Relaxed point defects in SbGe3N3S3 (P63)

Each is one defect in a periodic cell, named by the atoms that it adds and removes. Nearby atoms may have rearranged, and its site needn't be the most stable one. Unless it was free, the lattice is the bulk crystal's, which may come from another functional.

One interstitial N atom (Ge18N19S18Sb6, charge +2, atomic moments summing to 0.7 μB), loosely relaxed in r2SCAN+rVV10:
61
Lattice="9.2946 0 -5.0089 -4.6473 8.0494 -5.0089 4.6473 8.0494 5.0089" pbc="T T T"
N 6.299 8.504 -8.19
N 3.363 9.159 -8.171
Ge 5.968 6.786 -7.501
Ge 2.957 7.465 -7.497
Ge 5.065 9.788 -7.544
S 1.931 10.8 -5.853
S 6.605 2.723 -5.777
S 3.677 4.318 -5.751
S -0.883 8.978 -5.847
S 8.438 9.056 -5.794
S 8.308 12.337 -5.829
N 5.908 6.919 -5.656
N 3.029 7.578 -5.664
N 5.074 9.805 -5.672
Ge 7.976 1.199 -5.016
Ge 4.244 6.304 -4.996
Ge -2.872 8.506 -5.039
Ge 6.406 8.623 -5.027
Ge 3.348 9.333 -5.047
Ge 8.889 14.31 -5.035
Sb -0.009 10.717 -4.305
Sb 4.708 2.705 -4.186
Sb 9.307 10.768 -4.237
S 10.242 3.695 -3.375
S 7.335 5.368 -3.361
S 0.993 3.693 -3.314
S 0.892 7.029 -3.326
S 10.137 7.067 -3.282
S 6.116 12.599 -3.318
S 2.554 13.264 -3.326
N 4.261 6.43 -3.155
N 6.324 8.653 -3.163
N 3.368 9.269 -3.184
N 8.91 14.35 -3.174
S -1.966 5.196 -3.144
S 5.568 14.581 -3.041
N 4.976 11.717 -2.596
Ge 5.972 6.858 -2.509
Ge 2.877 7.55 -2.545
Ge 5.019 9.795 -2.479
Sb 9.242 5.312 -1.799
Sb 0.067 5.339 -1.706
Sb 3.657 12.847 -1.176
S 3.62 4.308 -0.853
S 1.996 10.749 -0.895
N 0.408 1.591 -0.66
N 5.902 6.856 -0.654
N 2.962 7.549 -0.687
N 12.283 7.504 -0.657
S 8.461 8.985 -0.684
N 1.31 14.812 -0.68
N 5.073 9.693 -0.639
Ge 4.194 6.265 -0.042
Ge 6.435 8.537 0.015
Ge 3.386 9.223 0.018
N 4.164 6.353 1.817
N 6.275 8.505 1.856
N 3.358 9.221 1.855
Ge 5.869 6.78 2.457
Ge 2.838 7.51 2.497
Ge 5.056 9.782 2.506

One interstitial N atom (Ge18N19S18Sb6, charge -2, atomic moments summing to 0.7 μB), loosely relaxed in r2SCAN+rVV10:
61
Lattice="9.2946 0 -5.0089 -4.6473 8.0494 -5.0089 4.6473 8.0494 5.0089" pbc="T T T"
N 6.334 8.547 -8.174
N 4.22 6.418 -8.112
N 3.439 9.269 -8.148
Ge 5.955 6.815 -7.502
Ge 5.141 9.84 -7.514
Ge 2.912 7.617 -7.398
S 1.585 10.267 -6.174
S -1.032 9.001 -5.852
S 8.418 9.039 -5.806
S 6.554 2.782 -5.733
S 3.652 4.395 -5.722
N 5.176 9.719 -5.679
S 8.279 12.348 -5.711
N 5.976 6.829 -5.64
N 3.103 7.728 -5.575
Ge 7.958 1.261 -4.983
Ge 4.245 6.388 -4.988
Ge -2.981 8.53 -5.022
Ge 6.436 8.532 -4.99
Ge 3.426 9.713 -4.991
Ge 8.792 14.351 -4.965
N 3.616 11.819 -4.868
Sb -0.019 10.671 -4.366
Sb 4.621 2.74 -4.182
Sb 9.326 10.67 -4.188
S 2.927 12.635 -3.621
S -1.89 5.355 -3.278
S 0.958 7.128 -3.34
S 10.155 7.168 -3.265
S 1.019 3.756 -3.247
S 5.58 15.088 -3.236
S 10.259 3.85 -3.067
S 7.313 5.193 -3.092
N 4.252 6.443 -3.136
N 6.359 8.502 -3.129
N 3.469 9.391 -3.144
S 6.07 11.721 -3.093
Ge 2.952 7.67 -2.556
Ge 5.968 6.774 -2.45
Ge 5.182 9.82 -2.467
Sb 4.704 13.292 -1.798
Sb 0.048 5.466 -1.724
Sb 9.092 5.213 -1.278
S 3.546 4.364 -0.776
N 2.999 7.624 -0.7
S 8.383 9.056 -0.712
S 1.933 10.833 -0.744
N 0.369 1.715 -0.62
N 5.887 6.86 -0.593
N 12.244 7.588 -0.632
N 5.075 9.738 -0.615
N 1.154 14.899 -0.635
Ge 4.166 6.325 0.022
Ge 3.344 9.328 0.022
Ge 6.385 8.557 0.065
N 4.181 6.405 1.863
N 6.273 8.53 1.901
N 3.386 9.274 1.873
Ge 5.975 6.695 2.488
Ge 2.813 7.56 2.506
Ge 5.059 9.816 2.532

One interstitial S atom (Ge18N18S19Sb6, charge -2), loosely relaxed in r2SCAN+rVV10:
61
Lattice="9.2946 0 -5.0089 -4.6473 8.0494 -5.0089 4.6473 8.0494 5.0089" pbc="T T T"
N 6.254 8.506 -8.167
N 3.355 9.164 -8.154
N 4.224 6.31 -8.129
Ge 5.96 6.751 -7.514
Ge 5.024 9.798 -7.483
Ge 2.924 7.499 -7.414
S 8.425 8.958 -5.867
S 6.489 2.715 -5.742
S 3.621 4.314 -5.688
N 5.998 6.783 -5.656
S 8.23 12.229 -5.684
N 3.171 7.588 -5.616
N 5.149 9.688 -5.64
S 1.138 9.215 -5.167
Ge 7.82 1.146 -4.985
Ge 4.303 6.292 -4.987
Ge -3.142 8.507 -4.998
Ge 6.44 8.509 -5.023
Ge 3.342 9.543 -4.957
Ge 8.745 14.234 -4.968
Sb 9.353 10.515 -4.198
Sb -0.465 10.685 -4.151
Sb 4.646 2.708 -4.126
S 7.456 5.44 -3.375
S 10.165 7.195 -3.368
S 1.025 3.668 -3.227
S 10.284 3.722 -3.229
S -1.851 5.299 -3.231
S 0.948 6.988 -3.19
N 6.418 8.562 -3.15
S 5.732 11.831 -3.176
S 2.702 13.318 -3.171
S 5.537 15.109 -3.154
N 4.319 6.419 -3.143
N 3.517 9.319 -3.102
Ge 6.036 6.822 -2.493
Ge 2.977 7.607 -2.544
Ge 5.193 9.821 -2.463
Sb 0.082 5.289 -1.608
Sb 4.632 13.42 -1.622
Sb 9.137 5.159 -1.534
S 3.202 1.292 -0.997
S 7.437 3.479 -0.897
S 3.728 4.358 -0.908
S 1.944 10.767 -0.768
N 12.182 7.456 -0.664
N 3.078 7.581 -0.697
N 0.192 1.635 -0.622
N 5.961 6.841 -0.633
S 8.422 9.004 -0.634
N 5.125 9.731 -0.601
N 1.125 14.827 -0.607
Ge 4.247 6.281 -0.028
Ge 3.381 9.288 0.001
Ge 6.409 8.523 0.072
N 4.181 6.313 1.832
N 6.218 8.456 1.907
N 3.371 9.217 1.852
Ge 2.809 7.498 2.463
Ge 5.011 9.77 2.548
Ge 5.868 6.719 2.552

One interstitial S atom (Ge18N18S19Sb6, charge -1, atomic moments summing to 0.7 μB), loosely relaxed in r2SCAN+rVV10:
61
Lattice="9.2946 0 -5.0089 -4.6473 8.0494 -5.0089 4.6473 8.0494 5.0089" pbc="T T T"
N 4.199 6.323 -8.115
N 6.28 8.488 -8.139
N 3.409 9.197 -8.112
Ge 5.93 6.741 -7.504
Ge 5.101 9.792 -7.466
Ge 2.912 7.515 -7.411
S 1.393 9.92 -6.147
S 3.583 4.305 -5.755
S -1.137 8.918 -5.824
S 8.424 8.949 -5.794
S 6.496 2.738 -5.694
S 8.198 12.273 -5.711
N 5.964 6.734 -5.644
N 3.094 7.56 -5.579
N 5.169 9.62 -5.633
S 3.045 11.693 -5.404
Ge 4.264 6.247 -4.976
Ge 6.444 8.438 -4.981
Ge -3.076 8.494 -4.974
Ge 3.393 9.417 -5.006
Ge 8.72 14.272 -4.957
Ge 7.887 1.212 -4.95
Sb -0.104 10.563 -4.338
Sb 4.539 2.666 -4.18
Sb 9.308 10.625 -4.2
S -1.922 5.279 -3.286
S 7.42 5.345 -3.272
S 0.94 7.042 -3.318
S 10.176 7.121 -3.344
S 1.013 3.71 -3.224
S 10.325 3.722 -3.21
S 5.703 11.785 -3.161
S 5.567 15.064 -3.191
N 4.273 6.336 -3.125
N 6.32 8.496 -3.122
N 3.41 9.252 -3.148
S 2.726 13.409 -3.084
Ge 2.94 7.537 -2.535
Ge 5.099 9.789 -2.484
Ge 5.979 6.757 -2.446
Sb -0.005 5.397 -1.72
Sb 9.282 5.313 -1.597
Sb 4.674 13.422 -1.585
S 3.597 4.282 -0.782
S 1.908 10.764 -0.775
N 2.99 7.532 -0.68
S 8.353 8.97 -0.704
N 0.284 1.657 -0.616
N 5.879 6.804 -0.589
N 12.178 7.528 -0.623
N 5.039 9.685 -0.624
N 1.093 14.845 -0.584
Ge 4.176 6.245 0.028
Ge 3.313 9.262 0.006
Ge 6.347 8.507 0.06
N 4.17 6.355 1.88
N 6.216 8.514 1.908
N 3.34 9.24 1.865
Ge 2.812 7.535 2.513
Ge 5 9.804 2.541
Ge 5.862 6.779 2.581

One interstitial Sb atom (Ge18N18S18Sb7, charge +5), loosely relaxed in r2SCAN+rVV10:
61
Lattice="9.2946 0 -5.0089 -4.6473 8.0494 -5.0089 4.6473 8.0494 5.0089" pbc="T T T"
N 3.459 9.299 -8.163
N 4.25 6.414 -8.108
Ge 5.205 9.789 -7.585
Ge 5.996 6.799 -7.539
Ge 2.981 7.609 -7.486
S 6.708 2.821 -5.905
S 3.564 4.378 -5.706
N 5.907 6.892 -5.681
N 5.221 9.759 -5.728
N 2.996 7.699 -5.576
S 8.069 12.302 -5.532
S 1.689 10.483 -5.426
Sb 0.823 8.156 -5.212
Ge -2.984 8.421 -5.114
Ge 7.971 1.215 -5.006
Ge 4.265 6.317 -4.955
Ge 6.533 8.558 -5.02
Ge 3.573 9.497 -4.926
Ge 8.747 14.295 -4.932
Sb 4.773 2.924 -4.16
Sb 9.421 10.566 -4.222
S -1.922 5.321 -3.354
S 10.192 7.07 -3.362
S 10.441 3.787 -3.323
N -2.868 8.516 -3.268
S 5.841 11.794 -3.253
Sb -0.785 11.908 -3.276
S 2.754 13.256 -3.342
N 6.559 8.532 -3.151
S 0.863 3.77 -3.085
S 7.393 5.126 -3.084
N 4.376 6.419 -3.114
N 3.69 9.319 -3.098
S 5.586 15.146 -3.066
S 1.031 7.16 -2.989
Ge 6.113 6.821 -2.486
Ge 3.09 7.656 -2.485
Ge 5.367 9.816 -2.431
S 3.118 0.654 -1.857
Sb 9.387 5.469 -1.663
Sb 4.622 13.191 -1.69
Sb -0.634 4.831 -1.362
S -0.806 9.019 -0.89
S 2.04 10.844 -0.77
S 3.619 4.364 -0.71
N 12.215 7.532 -0.654
N 0.382 1.629 -0.611
N 6.035 6.899 -0.607
N 3.114 7.649 -0.644
N 5.259 9.775 -0.559
N 1.14 14.731 -0.613
S 8.611 9.043 -0.537
Ge 4.301 6.335 -0.121
Ge 3.481 9.36 -0.02
Ge 6.562 8.571 0.062
N 4.201 6.137 1.822
N 3.519 9.079 1.813
N 6.336 8.44 2.028
Ge 2.865 7.482 2.493
Ge 5.939 6.541 2.57
Ge 5.03 9.817 2.564

One interstitial Sb atom (Ge18N18S18Sb7, charge +3), loosely relaxed in r2SCAN+rVV10:
61
Lattice="9.2946 0 -5.0089 -4.6473 8.0494 -5.0089 4.6473 8.0494 5.0089" pbc="T T T"
N 4.306 6.399 -8.147
N 3.494 9.246 -8.15
Ge 6.043 6.747 -7.523
Ge 2.965 7.54 -7.474
Ge 5.195 9.733 -7.517
S -0.942 8.915 -5.943
S 6.641 2.769 -5.779
S 3.671 4.254 -5.818
S 8.5 8.977 -5.79
N 6.028 6.771 -5.666
N 5.208 9.68 -5.676
N 3.129 7.513 -5.633
S 1.819 10.502 -5.648
S 8.066 12.361 -5.473
Ge 8.025 1.266 -4.994
Ge 4.334 6.194 -5.033
Ge -2.892 8.467 -5.049
Ge 6.5 8.469 -5.007
Ge 3.503 9.259 -5.026
Ge 8.851 14.366 -4.968
Sb 4.697 2.653 -4.238
Sb 9.41 10.601 -4.16
Sb 0.377 9.378 -3.94
S 1.145 6.801 -3.488
S -1.865 5.273 -3.362
S 1.064 3.675 -3.278
S 10.218 7.062 -3.32
S 5.7 11.751 -3.299
S 2.735 13.253 -3.304
S 10.34 3.804 -3.211
N 4.361 6.276 -3.166
N -2.849 8.501 -3.185
N 6.401 8.477 -3.16
N 3.501 9.195 -3.17
Sb -1.01 12.089 -3.17
S 5.619 15.104 -3.249
S 7.471 5.182 -3.125
Ge 3.058 7.487 -2.56
Ge 6.052 6.74 -2.505
Ge 5.189 9.778 -2.508
Sb -0.017 5.287 -1.751
Sb 4.686 13.358 -1.731
Sb 9.303 5.595 -1.556
S 8.444 8.947 -0.772
S 1.959 10.837 -0.792
S 3.493 4.359 -0.66
N 5.925 6.826 -0.651
N 2.992 7.601 -0.708
N 12.281 7.57 -0.652
N 5.131 9.711 -0.656
N 1.226 14.81 -0.666
N 0.452 1.637 -0.647
Ge 4.213 6.323 -0.116
Ge 3.397 9.324 -0.054
Ge 6.433 8.514 0.003
N 4.183 6.214 1.83
N 6.264 8.425 1.849
N 3.458 9.179 1.8
Ge 6.002 6.693 2.501
Ge 2.88 7.569 2.512
Ge 5.111 9.764 2.508

One interstitial Sb atom (Ge18N18S18Sb7, charge +4, atomic moments summing to 0.7 μB), loosely relaxed in r2SCAN+rVV10:
61
Lattice="9.2946 0 -5.0089 -4.6473 8.0494 -5.0089 4.6473 8.0494 5.0089" pbc="T T T"
N 3.47 9.249 -8.164
N 4.262 6.337 -8.148
Ge 5.999 6.721 -7.486
Ge 3.025 7.556 -7.498
Ge 5.189 9.743 -7.539
S 6.615 2.779 -5.789
S 3.618 4.322 -5.756
N 5.237 9.759 -5.689
N 5.949 6.85 -5.64
N 3.093 7.617 -5.604
S 1.742 10.412 -5.565
S 8.127 12.322 -5.559
Sb 0.754 8.179 -5.45
Ge 7.951 1.236 -5.014
Ge 4.294 6.244 -4.962
Ge -2.974 8.459 -5.014
Ge 6.544 8.534 -5.017
Ge 3.581 9.387 -4.96
Ge 8.844 14.319 -4.989
Sb 4.707 2.73 -4.201
Sb 9.438 10.686 -4.209
S 10.202 7.072 -3.367
Sb -0.84 11.809 -3.429
S 2.674 13.262 -3.414
S 1.051 3.671 -3.254
S 10.421 3.731 -3.338
S -1.892 5.237 -3.277
S 7.427 5.147 -3.164
N -2.93 8.438 -3.164
N 6.507 8.496 -3.16
S 5.654 11.813 -3.2
N 4.34 6.365 -3.117
N 3.619 9.262 -3.127
S 0.923 7.177 -2.95
S 5.479 15.284 -2.823
Ge 6.085 6.771 -2.501
Ge 3.064 7.601 -2.49
Ge 5.311 9.77 -2.467
Sb 9.367 5.485 -1.694
Sb -0.048 5.161 -1.639
Sb 4.211 12.888 -1.542
S 2.084 10.854 -0.87
S 3.579 4.468 -0.782
S -0.785 9.077 -0.846
S 3.404 1.54 -0.702
N 12.249 7.517 -0.654
S 8.538 8.978 -0.686
N 1.257 14.787 -0.661
N 0.372 1.607 -0.634
N 5.997 6.87 -0.647
N 3.07 7.672 -0.649
N 5.231 9.752 -0.612
Ge 4.28 6.387 -0.087
Ge 6.526 8.535 0.048
Ge 3.489 9.364 -0.006
N 4.186 6.176 1.823
N 3.448 9.179 1.839
N 6.276 8.414 1.881
Ge 5.952 6.686 2.491
Ge 2.876 7.518 2.487
Ge 5.109 9.741 2.531

One interstitial Sb atom (Ge18N18S18Sb7, charge +2, atomic moments summing to 0.6 μB), loosely relaxed in r2SCAN+rVV10:
61
Lattice="9.2946 0 -5.0089 -4.6473 8.0494 -5.0089 4.6473 8.0494 5.0089" pbc="T T T"
N 3.439 9.18 -8.162
N 4.312 6.366 -8.141
Ge 6.044 6.727 -7.501
Ge 2.943 7.488 -7.481
Ge 5.129 9.682 -7.532
S -0.914 8.958 -5.892
S 6.651 2.733 -5.78
S 3.689 4.276 -5.793
S 8.497 8.966 -5.776
N 5.17 9.701 -5.69
S 1.869 10.656 -5.663
N 5.991 6.804 -5.648
N 3.085 7.533 -5.636
S 8.149 12.299 -5.459
Ge 8.017 1.206 -5.007
Ge 4.3 6.235 -5.01
Ge -2.865 8.448 -5.031
Ge 6.48 8.506 -5.018
Ge 3.458 9.286 -5.029
Ge 8.885 14.317 -4.969
Sb 4.717 2.663 -4.223
Sb 9.429 10.575 -4.136
Sb 0.404 9.626 -3.905
S 10.111 3.678 -3.362
S 1.085 6.806 -3.371
S 1.075 3.64 -3.277
S -1.855 5.245 -3.301
S 10.262 6.975 -3.324
S 5.712 11.758 -3.279
S 2.758 13.253 -3.295
S 5.602 15.065 -3.262
S 7.428 5.232 -3.218
N 4.342 6.326 -3.152
N -2.873 8.479 -3.168
N 6.404 8.519 -3.168
N 3.491 9.208 -3.17
Ge 6.047 6.785 -2.523
Ge 3.011 7.511 -2.537
Ge 5.174 9.79 -2.505
Sb 0.045 5.24 -1.709
Sb 4.681 13.358 -1.713
Sb 9.29 5.429 -1.643
S 8.474 8.977 -0.761
S 1.974 10.84 -0.761
S 3.493 4.421 -0.748
N 5.969 6.847 -0.669
N 12.307 7.512 -0.667
N 3.023 7.628 -0.684
N 1.26 14.798 -0.663
N 0.455 1.597 -0.636
N 5.148 9.72 -0.65
Ge 4.259 6.354 -0.119
Ge 6.468 8.534 0.004
Ge 3.419 9.341 -0.028
Sb 3.457 4.047 1.736
N 4.266 6.271 1.799
N 3.463 9.181 1.825
N 6.324 8.441 1.856
Ge 6.031 6.702 2.496
Ge 2.93 7.527 2.495
Ge 5.133 9.74 2.52

One interstitial Ge atom (Ge19N18S18Sb6, charge +4), loosely relaxed in r2SCAN+rVV10:
61
Lattice="9.2946 0 -5.0089 -4.6473 8.0494 -5.0089 4.6473 8.0494 5.0089" pbc="T T T"
N 4.21 6.435 -8.112
Ge 5.196 9.785 -7.576
Ge 5.935 6.779 -7.48
Ge 2.908 7.643 -7.539
S -0.896 8.449 -6.204
S 6.757 2.738 -5.959
S 8.441 9.019 -5.871
S 3.57 4.348 -5.718
N 5.19 9.781 -5.723
N 5.803 6.905 -5.637
N 2.876 7.733 -5.618
S 8.083 12.321 -5.541
S 1.65 10.492 -5.433
Ge 8.119 1.197 -5.049
Ge 4.147 6.328 -4.958
Ge -2.816 8.357 -5.012
Ge 1.008 8.375 -5.032
Ge 6.477 8.563 -5.007
Ge 3.555 9.534 -4.933
Ge 8.809 14.303 -4.946
Sb 4.748 2.8 -4.216
Sb 9.385 10.578 -4.197
S 10.219 7.053 -3.369
S 10.43 3.782 -3.31
S -1.981 5.306 -3.311
S 5.852 11.8 -3.255
Sb -0.772 11.953 -3.263
S 2.744 13.211 -3.317
S 5.595 15.118 -3.287
N 8.114 1.274 -3.194
N -2.887 8.483 -3.168
N 6.482 8.528 -3.152
S 0.804 3.725 -3.103
S 7.349 5.152 -3.147
N 4.253 6.447 -3.123
S 0.914 7.355 -3.107
N 3.646 9.361 -3.109
Ge 6.02 6.812 -2.531
Ge 3.01 7.719 -2.483
Ge 5.327 9.851 -2.426
Sb 4.668 13.324 -1.75
Sb 9.322 5.483 -1.69
Sb -0.675 4.714 -1.347
S 3.568 4.364 -0.702
N 5.988 6.861 -0.673
N 12.289 7.538 -0.674
S 8.539 9.063 -0.706
S 2.008 10.842 -0.737
N 0.567 1.573 -0.625
N 3.063 7.669 -0.644
N 5.228 9.754 -0.576
N 1.2 14.736 -0.628
Ge 4.265 6.342 -0.137
Ge 6.52 8.521 0.038
Ge 3.473 9.375 0.022
N 4.229 6.139 1.807
N 6.327 8.372 1.878
N 3.518 9.115 1.86
Ge 6.005 6.637 2.531
Ge 2.903 7.484 2.481
Ge 5.182 9.7 2.528

One interstitial Ge atom (Ge19N18S18Sb6, charge +2), loosely relaxed in r2SCAN+rVV10:
61
Lattice="9.2946 0 -5.0089 -4.6473 8.0494 -5.0089 4.6473 8.0494 5.0089" pbc="T T T"
N 4.254 6.393 -8.198
N 3.507 9.216 -8.161
Ge 5.947 6.723 -7.511
Ge 2.924 7.545 -7.504
Ge 5.15 9.843 -7.519
S 6.561 2.759 -5.752
S 3.569 4.299 -5.777
S 1.873 10.712 -5.819
S 8.158 12.312 -5.773
N 5.871 6.812 -5.664
N 2.98 7.558 -5.651
S -0.926 8.724 -5.707
N 5.101 9.703 -5.675
S 8.431 8.875 -5.637
Ge -2.982 8.456 -5.13
Ge 7.968 1.256 -4.997
Ge 4.172 6.257 -5
Ge 6.355 8.495 -4.977
Ge 3.36 9.308 -5.04
Ge 8.77 14.304 -5.04
Sb 4.598 2.655 -4.219
Sb 9.281 10.77 -4.191
Sb 0.677 11.493 -3.796
Ge -0.741 9.046 -3.38
S 2.786 13.56 -3.405
S 10.341 3.758 -3.287
S -1.951 5.246 -3.298
S 0.798 7.039 -3.257
S 10.159 7.07 -3.285
S 5.631 11.806 -3.31
S 5.59 15.138 -3.303
S 1.045 3.798 -3.171
S 7.294 5.286 -3.245
N -2.812 8.518 -3.202
N 3.342 9.312 -3.175
N 4.154 6.392 -3.145
N 6.233 8.525 -3.14
Ge 5.888 6.789 -2.473
Ge 2.872 7.618 -2.514
Ge 5.05 9.853 -2.504
Sb 9.255 5.377 -1.728
Sb 4.669 13.46 -1.728
Sb -0.143 5.28 -1.615
S 8.354 9.029 -0.806
N 0.384 1.656 -0.66
N 2.905 7.618 -0.667
S 1.904 10.869 -0.744
N 1.153 14.809 -0.695
S 3.769 4.252 -0.597
N 5.814 6.899 -0.63
N 12.226 7.574 -0.643
N 5.018 9.78 -0.65
Ge 4.121 6.334 -0.015
Ge 6.353 8.596 -0.013
Ge 3.311 9.344 0.004
N 4.18 6.414 1.843
N 6.275 8.595 1.848
N 3.356 9.281 1.853
Ge 5.892 6.85 2.46
Ge 2.845 7.582 2.513
Ge 5.04 9.85 2.496

One interstitial Ge atom (Ge19N18S18Sb6, charge +3, atomic moments summing to 0.7 μB), loosely relaxed in r2SCAN+rVV10:
61
Lattice="9.2946 0 -5.0089 -4.6473 8.0494 -5.0089 4.6473 8.0494 5.0089" pbc="T T T"
N 4.218 6.387 -8.208
N 3.476 9.202 -8.162
Ge 5.909 6.694 -7.507
Ge 2.882 7.53 -7.502
Ge 5.117 9.84 -7.517
S 1.953 10.743 -5.874
S 6.572 2.776 -5.77
S 3.551 4.299 -5.783
S 8.211 12.331 -5.811
N 5.861 6.788 -5.662
N 2.971 7.554 -5.65
N 5.108 9.695 -5.676
S -0.897 8.902 -5.576
S 8.455 8.869 -5.645
Ge -2.976 8.492 -5.11
Ge 8.778 14.329 -5.053
Ge 7.956 1.26 -5
Ge 4.155 6.25 -4.991
Ge 6.346 8.473 -4.993
Ge 3.37 9.292 -5.042
Sb 4.609 2.67 -4.231
Sb 9.337 10.831 -4.203
Sb 0.747 11.482 -3.887
S 5.641 11.779 -3.351
S 2.677 13.455 -3.427
S 10.342 3.743 -3.294
S -1.977 5.24 -3.315
S 10.152 7.072 -3.308
S 5.512 15.126 -3.257
S 1.049 3.802 -3.154
S 7.292 5.274 -3.248
S 0.763 7.035 -3.229
N -2.837 8.495 -3.174
N 6.248 8.505 -3.158
Ge -0.801 8.959 -3.202
N 3.344 9.311 -3.18
N 4.146 6.393 -3.137
Ge 5.892 6.777 -2.471
Ge 2.865 7.621 -2.509
Ge 5.068 9.828 -2.517
Sb 9.258 5.383 -1.729
Sb 4.67 13.346 -1.742
Sb -0.198 5.233 -1.596
S 8.382 9.029 -0.807
S 1.934 10.884 -0.776
N 0.378 1.665 -0.651
N 2.912 7.64 -0.666
N 12.218 7.581 -0.652
N 5.044 9.793 -0.661
N 1.182 14.843 -0.693
S 3.821 4.289 -0.611
N 5.828 6.922 -0.629
Ge 4.133 6.371 -0.011
Ge 6.382 8.612 -0.013
Ge 3.336 9.363 -0.004
N 4.166 6.425 1.847
N 3.371 9.292 1.844
N 6.303 8.592 1.859
Ge 5.871 6.86 2.462
Ge 2.829 7.6 2.503
Ge 5.052 9.848 2.503

One interstitial Ge atom (Ge19N18S18Sb6, charge +1, atomic moments summing to 0.6 μB), loosely relaxed in r2SCAN+rVV10:
61
Lattice="9.2946 0 -5.0089 -4.6473 8.0494 -5.0089 4.6473 8.0494 5.0089" pbc="T T T"
N 4.24 6.399 -8.174
N 3.454 9.244 -8.164
Ge 5.946 6.774 -7.518
Ge 2.916 7.569 -7.498
Ge 5.112 9.848 -7.524
S 6.543 2.767 -5.752
S 3.591 4.323 -5.771
S 1.904 10.765 -5.829
N 5.889 6.854 -5.67
S -0.946 8.71 -5.749
N 5.088 9.73 -5.673
S 8.154 12.318 -5.732
N 2.991 7.584 -5.646
S 8.437 8.939 -5.597
Ge -2.998 8.473 -5.124
Ge 7.949 1.26 -5.003
Ge 4.203 6.287 -5.009
Ge 6.364 8.54 -4.974
Ge 3.351 9.34 -5.025
Ge 8.754 14.313 -5.016
Sb 4.595 2.675 -4.21
Sb 9.294 10.794 -4.147
Sb 0.525 11.453 -3.865
S 0.989 6.895 -3.363
Ge -0.68 8.944 -3.38
S 10.334 3.761 -3.282
S -1.918 5.31 -3.294
S 7.336 5.307 -3.276
S 10.145 7.067 -3.261
S 2.799 13.492 -3.303
S 5.591 15.155 -3.304
S 1.014 3.734 -3.243
N 4.227 6.383 -3.156
N -2.915 8.547 -3.212
N 3.364 9.297 -3.164
S 5.643 11.829 -3.25
N 6.253 8.55 -3.132
Ge 5.936 6.8 -2.483
Ge 2.929 7.584 -2.526
Ge 5.057 9.865 -2.488
Sb -0.037 5.309 -1.678
Sb 9.254 5.356 -1.707
Sb 4.672 13.53 -1.682
S 8.342 9.04 -0.779
N 0.364 1.664 -0.672
S 3.658 4.261 -0.662
N 2.912 7.596 -0.678
S 1.893 10.86 -0.745
N 1.128 14.821 -0.677
N 5.831 6.868 -0.636
N 12.213 7.575 -0.644
N 5.01 9.746 -0.637
Ge 4.127 6.308 -0.027
Ge 6.343 8.565 0.002
Ge 3.291 9.326 -0.005
N 4.173 6.39 1.834
N 3.328 9.26 1.847
N 6.248 8.547 1.854
Ge 5.889 6.799 2.478
Ge 2.841 7.559 2.509
Ge 5.017 9.812 2.484

N in place of one Ge atom (Ge17N19S18Sb6, charge +1), loosely relaxed in r2SCAN+rVV10:
60
Lattice="9.2946 0 -5.0089 -4.6473 8.0494 -5.0089 4.6473 8.0494 5.0089" pbc="T T T"
N 6.009 8.494 -8.51
Ge 5.892 6.763 -7.631
Ge 4.937 9.849 -7.612
Ge 2.822 7.526 -7.455
S 8.309 9.1 -5.92
S 8.475 12.415 -5.873
S 6.691 2.777 -5.84
S 3.693 4.295 -5.777
N 5.902 6.899 -5.773
N 4.961 9.712 -5.755
S 1.606 10.515 -5.751
N 2.974 7.504 -5.614
S -1.376 8.968 -5.523
Ge 6.345 8.591 -5.081
Ge 7.915 1.186 -4.99
Ge 4.257 6.279 -5.012
Ge 3.268 9.26 -4.985
Ge 8.779 14.374 -4.971
N -3.25 8.502 -4.933
Sb 9.3 10.689 -4.267
Sb 4.751 2.694 -4.245
Sb -0.237 10.708 -4.086
S -1.912 5.337 -3.357
S 10.294 7.079 -3.388
S 10.312 3.729 -3.331
S 7.406 5.293 -3.27
S 5.678 11.788 -3.335
N 4.311 6.374 -3.152
S 0.958 7.079 -3.205
N 6.353 8.551 -3.218
S 5.445 15.141 -3.158
N 7.88 1.196 -3.139
N 3.452 9.232 -3.14
N 8.777 14.382 -3.131
S 1.1 3.757 -3.041
S 2.677 13.289 -2.977
Ge 6.022 6.82 -2.51
Ge 5.141 9.816 -2.518
Ge 2.978 7.536 -2.448
Sb 9.36 5.436 -1.774
Sb -0.083 5.448 -1.66
Sb 4.754 13.335 -1.626
S 8.498 9.03 -0.789
S 3.638 4.368 -0.694
N 12.189 7.533 -0.666
N 5.169 9.776 -0.651
S 1.981 10.735 -0.734
N 6.023 6.883 -0.645
N 3.142 7.584 -0.596
N 0.49 1.464 -0.477
N 1.201 15.197 -0.472
Ge 6.495 8.588 0.006
Ge 4.363 6.301 0.059
Ge 3.474 9.332 0.052
N 4.372 6.434 1.924
N 6.45 8.583 1.875
N 3.542 9.266 1.918
Ge 2.969 7.564 2.479
Ge 6.065 6.911 2.631
Ge 5.229 9.791 2.619
